Relaxed structures from a DFT study of these cases:
- off-center Ir on Sc's site in Al3Sc (Pm-3m)
- Ir on Al's site in Al3Sc (Pm-3m)

They can include metastable forms and reference structures, such as a clean host or a free molecule. Learned potentials proposed many of the starting structures, and made any amorphous part.

A periodic cell (Al162IrSc53), relaxed in r2SCAN:
216
Lattice="12.2612 0 12.2612 0 12.2612 12.2612 -12.2612 0 12.2612" pbc="T T T"
Al -1.936 0 1.936
Al 1.936 0 1.936
Al 0 2.077 2.078
Al -2.045 0.001 6.121
Al 2.045 0.001 6.121
Al -4.09 2.038 6.127
Al 0 2.048 6.127
Al 4.09 2.038 6.127
Al 0 6.132 6.131
Al -6.134 2.038 8.171
Al -2.045 2.042 8.171
Al 2.045 2.042 8.171
Al 6.134 2.038 8.171
Sc 0 4.085 8.172
Al -2.046 6.127 8.173
Al 2.046 6.127 8.173
Sc 0 8.163 8.17
Al -6.14 0.001 10.216
Al -2.046 0 10.215
Al 2.046 0 10.215
Al 6.14 0.001 10.216
Al -4.09 2.042 10.216
Al 0 2.044 10.216
Al 4.09 2.042 10.216
Al -2.047 4.082 10.215
Al 2.047 4.082 10.215
Al -4.088 6.127 10.215
Al 0 6.125 10.211
Al 4.088 6.127 10.215
Al -2.033 8.174 10.228
Al 2.033 8.174 10.228
Al -10.325 0 10.325
Al 10.325 0 10.325
Al 0 10.249 10.289
Sc 0 0.002 12.261
Al -6.134 2.048 12.261
Al -2.045 2.044 12.261
Al 2.045 2.044 12.261
Al 6.134 2.048 12.261
Al -10.183 2.077 12.261
Al 10.183 2.077 12.261
Sc -4.089 4.085 12.261
Sc 0 4.092 12.261
Sc 4.089 4.085 12.261
Al -6.13 6.132 12.261
Al -2.051 6.125 12.261
Al 2.051 6.125 12.261
Al 6.13 6.132 12.261
Sc 0 8.128 12.261
Sc -4.091 8.163 12.261
Sc 4.091 8.163 12.261
Al -1.972 10.249 12.261
Al 1.972 10.249 12.261
Al 0 10.249 14.233
Al -6.14 0.001 14.306
Al -2.046 0 14.307
Al 2.046 0 14.307
Al 6.14 0.001 14.306
Al -8.195 2.037 14.294
Al -4.09 2.042 14.307
Al 0 2.044 14.306
Al 4.09 2.042 14.307
Al 8.195 2.037 14.294
Al -6.133 4.087 14.306
Al -2.047 4.082 14.308
Al 2.047 4.082 14.308
Al 6.133 4.087 14.306
Al -8.173 6.135 14.306
Al -4.088 6.127 14.308
Al 0 6.125 14.312
Al 4.088 6.127 14.308
Al 8.173 6.135 14.306
Al -6.126 8.177 14.307
Al -2.033 8.174 14.294
Al 2.033 8.174 14.294
Al 6.126 8.177 14.307
Al -4.059 10.225 14.286
Al 4.059 10.225 14.286
Al -10.228 2.037 16.327
Al 10.228 2.037 16.327
Sc -8.179 4.078 16.344
Sc 8.179 4.078 16.344
Al -10.217 6.135 16.35
Al -6.128 6.132 16.346
Al -2.046 6.127 16.349
Al 2.046 6.127 16.349
Al 6.128 6.132 16.346
Al 10.217 6.135 16.35
Sc -4.072 8.186 16.334
Sc 4.072 8.186 16.334
Al -6.125 10.218 16.348
Al -2.024 10.225 16.32
Al 2.024 10.225 16.32
Al 6.125 10.218 16.348
Sc -4.073 12.258 16.334
Sc 4.073 12.258 16.334
Al -6.134 2.038 16.352
Al -2.045 2.042 16.351
Al 2.045 2.042 16.351
Al 6.134 2.038 16.352
Sc -4.092 4.084 16.353
Sc 0 4.085 16.351
Sc 4.092 4.084 16.353
Sc -8.172 8.173 16.35
Sc 0 8.163 16.352
Sc 8.172 8.173 16.35
Sc 0 12.259 16.375
Al -2.045 0.001 18.402
Al 2.045 0.001 18.402
Al -4.09 2.038 18.396
Al 0 2.048 18.395
Al 4.09 2.038 18.396
Al -10.217 4.087 18.39
Al -6.131 4.082 18.392
Al -2.044 4.087 18.394
Al 2.044 4.087 18.394
Al 6.131 4.082 18.392
Al 10.217 4.087 18.39
Al -8.177 6.132 18.394
Al -4.085 6.132 18.39
Al 0 6.132 18.392
Al 4.085 6.132 18.39
Al 8.177 6.132 18.394
Al -10.216 8.177 18.396
Al -6.131 8.181 18.392
Al -2.046 8.177 18.388
Al 2.046 8.177 18.388
Al 6.131 8.181 18.392
Al 10.216 8.177 18.396
Al -8.175 10.218 18.397
Al -4.086 10.218 18.386
Al 0 10.215 18.383
Al 4.086 10.218 18.386
Al 8.175 10.218 18.397
Al -6.131 12.255 18.392
Al 6.131 12.255 18.392
Sc -8.169 4.084 20.431
Sc -4.083 4.078 20.44
Sc 0 4.101 20.434
Sc 4.083 4.078 20.44
Sc 8.169 4.084 20.431
Al -6.133 6.132 20.438
Al -2.044 6.135 20.434
Al 2.044 6.135 20.434
Al 6.133 6.132 20.438
Sc -4.089 8.173 20.433
Sc 0 8.179 20.431
Sc 4.089 8.173 20.433
Al -6.136 10.218 20.436
Al -2.047 10.217 20.432
Al 2.047 10.217 20.432
Al 6.136 10.218 20.436
Sc -8.188 12.258 20.449
Sc -4.089 12.259 20.433
Sc 0 12.26 20.427
Sc 4.089 12.259 20.433
Sc 8.188 12.258 20.449
Al -2.033 2.037 20.456
Al 2.033 2.037 20.456
Sc -8.189 8.186 20.45
Sc 8.189 8.186 20.45
Al -10.237 10.225 20.463
Al 10.237 10.225 20.463
Al 0 2.077 22.444
Al -4.066 2.037 22.489
Al 4.066 2.037 22.489
Al -6.128 4.087 22.478
Al -2.043 4.1 22.479
Al 2.043 4.1 22.479
Al 6.128 4.087 22.478
Al -4.089 6.135 22.478
Al 0 6.145 22.482
Al 4.089 6.135 22.478
Al -6.135 8.177 22.477
Al -2.045 8.181 22.477
Al 2.045 8.181 22.477
Al 6.135 8.177 22.477
Al -8.202 10.225 22.498
Al -4.09 10.217 22.476
Al 0 10.222 22.476
Al 4.09 10.217 22.476
Al 8.202 10.225 22.498
Ir 0 0.728 24.522
Sc -4.089 4.101 24.522
Sc 0 4.119 24.522
Sc 4.089 4.101 24.522
Al -2.04 6.145 24.522
Al 2.04 6.145 24.522
Sc -4.091 8.179 24.522
Sc 0 8.187 24.522
Sc 4.091 8.179 24.522
Al -6.139 10.215 24.522
Al -2.046 10.222 24.522
Al 2.046 10.222 24.522
Al 6.139 10.215 24.522
Sc -8.147 12.259 24.522
Sc -4.095 12.26 24.522
Sc 4.095 12.26 24.522
Sc 8.147 12.259 24.522
Al -2.043 4.1 26.566
Al 2.043 4.1 26.566
Al 0 6.145 26.563
Al -2.045 8.181 26.568
Al 2.045 8.181 26.568
Al -4.09 10.217 26.569
Al 0 10.222 26.569
Al 4.09 10.217 26.569
Sc 0 4.101 28.611
Sc 0 8.179 28.614
Al -2.047 10.217 28.613
Al 2.047 10.217 28.613
Sc -4.089 12.259 28.612
Sc 0 12.26 28.618
Sc 4.089 12.259 28.612
Al 0 10.215 30.662
Sc 0 12.259 32.67

A periodic cell (Al161IrSc54), relaxed in r2SCAN:
216
Lattice="12.2612 0 12.2612 0 12.2612 12.2612 -12.2612 0 12.2612" pbc="T T T"
Al -1.947 0.089 2.044
Al 1.947 0.089 2.044
Ir 0 2.044 2.044
Al -1.947 2.044 3.998
Al 1.947 2.044 3.998
Sc -4.072 0.007 4.08
Sc 4.072 0.007 4.08
Sc 0 4.127 4.127
Al -2.039 0.011 6.126
Al 2.039 0.011 6.126
Al -4.076 2.044 6.119
Al 0 2.044 6.138
Al 4.076 2.044 6.119
Al -2.039 4.076 6.126
Al 2.039 4.076 6.126
Al 0 6.137 6.137
Sc -8.177 0.002 8.178
Sc -4.084 0.002 8.17
Sc 4.084 0.002 8.17
Sc 8.177 0.002 8.178
Al -6.131 2.044 8.174
Al -2.04 2.044 8.181
Al 2.04 2.044 8.181
Al 6.131 2.044 8.174
Sc -4.084 4.085 8.17
Sc 0 4.089 8.179
Sc 4.084 4.085 8.17
Al -2.046 6.131 8.179
Al 2.046 6.131 8.179
Sc 0 8.174 8.174
Al -6.132 0.002 10.22
Al -2.044 0 10.219
Al 2.044 0 10.219
Al 6.132 0.002 10.22
Al -8.185 2.044 10.229
Al -4.089 2.044 10.217
Al 0 2.044 10.221
Al 4.089 2.044 10.217
Al 8.185 2.044 10.229
Al -6.132 4.085 10.22
Al -2.044 4.087 10.219
Al 2.044 4.087 10.219
Al 6.132 4.085 10.22
Al -4.088 6.129 10.219
Al 0 6.13 10.218
Al 4.088 6.129 10.219
Al -2.046 8.17 10.217
Al 2.046 8.17 10.217
Al 0 10.211 10.211
Sc 0 12.222 12.222
Sc -8.189 0.007 12.268
Sc -4.089 0.001 12.262
Sc 0 0 12.261
Sc 4.089 0.001 12.262
Sc 8.189 0.007 12.268
Al -6.14 2.044 12.265
Al -2.044 2.044 12.263
Al 2.044 2.044 12.263
Al 6.14 2.044 12.265
Sc -8.189 4.08 12.268
Sc -4.089 4.086 12.262
Sc 0 4.087 12.261
Sc 4.089 4.086 12.262
Sc 8.189 4.08 12.268
Al -6.132 6.129 12.264
Al -2.044 6.129 12.261
Al 2.044 6.129 12.261
Al 6.132 6.129 12.264
Sc -4.084 8.178 12.263
Sc 0 8.17 12.259
Sc 4.084 8.178 12.263
Al -2.039 10.222 12.273
Al 2.039 10.222 12.273
Al -6.14 0.004 14.305
Al -2.044 0.001 14.305
Al 2.044 0.001 14.305
Al 6.14 0.004 14.305
Al -8.178 2.044 14.305
Al -4.091 2.044 14.305
Al 0 2.044 14.305
Al 4.091 2.044 14.305
Al 8.178 2.044 14.305
Al -6.14 4.084 14.305
Al -2.044 4.086 14.305
Al 2.044 4.086 14.305
Al 6.14 4.084 14.305
Al -8.185 6.119 14.305
Al -4.089 6.131 14.305
Al 0 6.127 14.305
Al 4.089 6.131 14.305
Al 8.185 6.119 14.305
Al -6.131 8.174 14.305
Al -2.04 8.168 14.305
Al 2.04 8.168 14.305
Al 6.131 8.174 14.305
Al -4.076 10.229 14.305
Al 0 10.21 14.305
Al 4.076 10.229 14.305
Sc -4.089 0.001 16.347
Sc 0 0 16.348
Sc 4.089 0.001 16.347
Al -6.14 2.044 16.345
Al -2.044 2.044 16.347
Al 2.044 2.044 16.347
Al 6.14 2.044 16.345
Sc -8.189 4.08 16.342
Sc -4.089 4.086 16.347
Sc 0 4.087 16.348
Sc 4.089 4.086 16.347
Sc 8.189 4.08 16.342
Al -6.132 6.129 16.346
Al -2.044 6.129 16.348
Al 2.044 6.129 16.348
Al 6.132 6.129 16.346
Sc -8.177 8.17 16.347
Sc -4.084 8.178 16.347
Sc 4.084 8.178 16.347
Sc 8.177 8.17 16.347
Al -2.039 10.222 16.337
Al 2.039 10.222 16.337
Sc 0 8.17 16.35
Sc 0 12.222 16.388
Al -6.132 0.002 18.39
Al -2.044 0 18.39
Al 2.044 0 18.39
Al 6.132 0.002 18.39
Al -4.089 2.044 18.392
Al 0 2.044 18.388
Al 4.089 2.044 18.392
Al -6.132 4.085 18.39
Al -2.044 4.087 18.39
Al 2.044 4.087 18.39
Al 6.132 4.085 18.39
Al -8.176 6.128 18.39
Al -4.088 6.129 18.39
Al 0 6.13 18.391
Al 4.088 6.129 18.39
Al 8.176 6.128 18.39
Al -10.216 8.179 18.393
Al -6.131 8.174 18.389
Al -2.046 8.17 18.393
Al 2.046 8.17 18.393
Al 6.131 8.174 18.389
Al 10.216 8.179 18.393
Al -8.173 10.219 18.39
Al -4.086 10.22 18.39
Al 0 10.211 18.399
Al 4.086 10.22 18.39
Al 8.173 10.219 18.39
Al -2.04 2.044 20.429
Al 2.04 2.044 20.429
Sc -4.084 4.085 20.44
Sc 0 4.089 20.431
Sc 4.084 4.085 20.44
Al -6.131 6.128 20.435
Al -2.046 6.131 20.431
Al 2.046 6.131 20.431
Al 6.131 6.128 20.435
Sc -8.169 8.174 20.435
Sc -4.092 8.174 20.435
Sc 0 8.174 20.435
Sc 4.092 8.174 20.435
Sc 8.169 8.174 20.435
Al -10.216 10.217 20.431
Al -6.131 10.221 20.435
Al -2.046 10.217 20.44
Al 2.046 10.217 20.44
Al 6.131 10.221 20.435
Al 10.216 10.217 20.431
Sc 0 12.259 20.44
Al -2.039 0.011 22.483
Al 2.039 0.011 22.483
Al 0 2.044 22.471
Al -2.039 4.076 22.483
Al 2.039 4.076 22.483
Al -4.086 6.128 22.481
Al 0 6.137 22.472
Al 4.086 6.128 22.481
Al -6.131 8.174 22.482
Al -2.046 8.179 22.478
Al 2.046 8.179 22.478
Al 6.131 8.174 22.482
Al -8.176 10.22 22.481
Al -4.088 10.219 22.48
Al 0 10.218 22.48
Al 4.088 10.219 22.48
Al 8.176 10.22 22.481
Sc 0 4.127 24.483
Al -2.039 6.126 24.534
Al 2.039 6.126 24.534
Sc -4.084 8.17 24.524
Sc 0 8.179 24.521
Sc 4.084 8.17 24.524
Al -6.132 10.22 24.525
Al -2.044 10.219 24.522
Al 2.044 10.219 24.522
Al 6.132 10.22 24.525
Al -1.947 2.044 24.612
Al 1.947 2.044 24.612
Al -1.947 3.998 26.566
Al 1.947 3.998 26.566
Al 0 6.138 26.566
Al -2.04 8.181 26.566
Al 2.04 8.181 26.566
Al -4.089 10.217 26.566
Al 0 10.221 26.566
Al 4.089 10.217 26.566
Al -2.039 6.126 28.598
Al 2.039 6.126 28.598
Sc 0 8.179 28.611
Al -6.132 10.22 28.607
Al -2.044 10.219 28.61
Al 2.044 10.219 28.61
Al 6.132 10.22 28.607
Al 0 10.218 30.652
Sc 0 12.259 32.692
